Relaxed structures: Pca21 HfO2(100) on R-3m GeSb2Te4(0001)

3 cells of HfO2(100) on 5 of GeSb2Te4(0001), with [011] along [10-10]; the film is strained by +3.8% and −0.1% in the plane and −1.1% along its normal. The learned potential PET-MAD placed the film on the substrate, for up to three pairs of terminations. DFT then relaxed up to 6 Å on each side of the interface, with the rest of the substrate held and the rest of the film rigid, and the same atoms of each slab alone.

The strained slab of Pca21 HfO2(100) alone (42 Hf and 84 O atoms), relaxed in r2SCAN+rVV10:
126
Lattice="0 7.3783 0 -10.6496 -3.6891 0 0 0 30.72" pbc="T T F"
O -7.713 0.338 6.643
O -3.869 0.402 6.568
O -0.29 3.116 6.625
O -7.658 4.062 6.594
O -3.872 4.054 6.644
O -0.648 6.859 6.732
Hf -7.586 2.251 7.429
Hf -3.853 5.982 7.418
Hf -7.644 -1.446 7.492
Hf -3.978 2.25 7.476
Hf -0.45 4.911 7.519
Hf -0.444 1.279 7.581
O -5.743 -1.576 8.121
O -5.781 1.865 8.336
O -2.193 1.949 8.311
O -9.393 1.962 8.289
O -9.316 -2.035 8.579
O -2.172 5.362 8.557
O -3.903 -0.272 9.176
O -7.526 3.378 9.198
O -0.363 3.601 9.196
O -7.606 -0.278 9.357
O -0.537 0.094 9.435
O -4.041 3.406 9.37
Hf -5.697 -0.559 10.067
Hf -9.306 3.195 10.097
Hf -2.146 3.169 10.094
Hf -9.364 -0.599 10.33
Hf -2.233 -0.587 10.333
Hf -5.813 3.073 10.296
O -9.745 1.424 10.94
O -2.651 1.401 10.948
O -6.177 5.068 10.887
O -5.835 1.178 11.241
O -9.368 -2.488 11.332
O -2.279 4.881 11.312
O -0.5 3.018 11.646
O -4.057 -0.665 11.652
O -7.594 3.032 11.668
O -8.055 -0.42 12.078
O -4.505 3.269 12.078
O -0.955 6.958 12.078
Hf -7.527 -2.473 12.607
Hf -3.977 1.216 12.607
Hf -0.428 4.905 12.607
Hf -7.422 1.342 12.933
Hf -0.322 1.342 12.933
Hf -3.872 5.032 12.933
O -5.832 -1.756 13.488
O -9.382 1.933 13.488
O -2.282 1.933 13.488
O -9.117 -2.251 13.983
O -5.567 1.438 13.983
O -2.017 5.127 13.983
O -3.792 -0.407 14.154
O -7.341 3.283 14.154
O -0.242 3.283 14.154
O -7.606 0.09 14.65
O -0.506 0.09 14.65
O -4.056 3.779 14.65
Hf -5.646 -0.501 15.204
Hf -9.196 3.188 15.204
Hf -2.096 3.188 15.204
Hf -9.302 -0.628 15.531
Hf -2.202 -0.628 15.531
Hf -5.752 3.062 15.531
O -9.828 1.424 16.059
O -2.729 1.424 16.059
O -6.279 5.113 16.059
O -9.371 -2.523 16.555
O -5.822 1.166 16.555
O -2.272 4.855 16.555
O -4.047 -0.678 16.748
O -7.597 3.011 16.748
O -0.497 3.011 16.748
O -8.055 -0.42 17.244
O -4.505 3.269 17.244
O -0.955 6.958 17.244
Hf -7.527 -2.473 17.773
Hf -3.977 1.216 17.773
Hf -0.428 4.905 17.773
Hf -7.422 1.342 18.099
Hf -0.322 1.342 18.099
Hf -3.872 5.032 18.099
O -5.832 -1.756 18.654
O -9.382 1.933 18.654
O -2.282 1.933 18.654
O -9.13 -2.248 19.092
O -5.58 1.441 19.092
O -2.03 5.13 19.092
O -3.807 -0.417 19.425
O -7.357 3.272 19.425
O -0.257 3.272 19.425
O -7.587 0.026 19.8
O -0.487 0.026 19.8
O -4.037 3.715 19.8
Hf -5.68 -0.498 20.417
Hf -9.23 3.191 20.417
Hf -2.13 3.191 20.417
Hf -9.283 -0.605 20.708
Hf -2.183 -0.605 20.708
Hf -5.733 3.084 20.708
O -9.608 1.398 21.31
O -2.508 1.398 21.31
O -6.058 5.087 21.31
O -9.299 -2.471 21.6
O -5.749 1.218 21.6
O -2.199 4.907 21.6
O -3.943 -0.611 22.186
O -7.493 3.078 22.186
O -0.393 3.078 22.186
O -7.786 -0.497 22.401
O -4.237 3.193 22.401
O -0.687 6.882 22.401
Hf -7.515 -2.392 23.083
Hf -3.966 1.297 23.083
Hf -0.416 4.986 23.083
Hf -7.431 1.299 23.206
Hf -0.331 1.299 23.206
Hf -3.881 4.988 23.206
O -9.29 1.375 24.009
O -2.19 1.375 24.009
O -5.74 5.064 24.009
O -9.247 -2.442 24.166
O -5.697 1.247 24.166
O -2.147 4.936 24.166
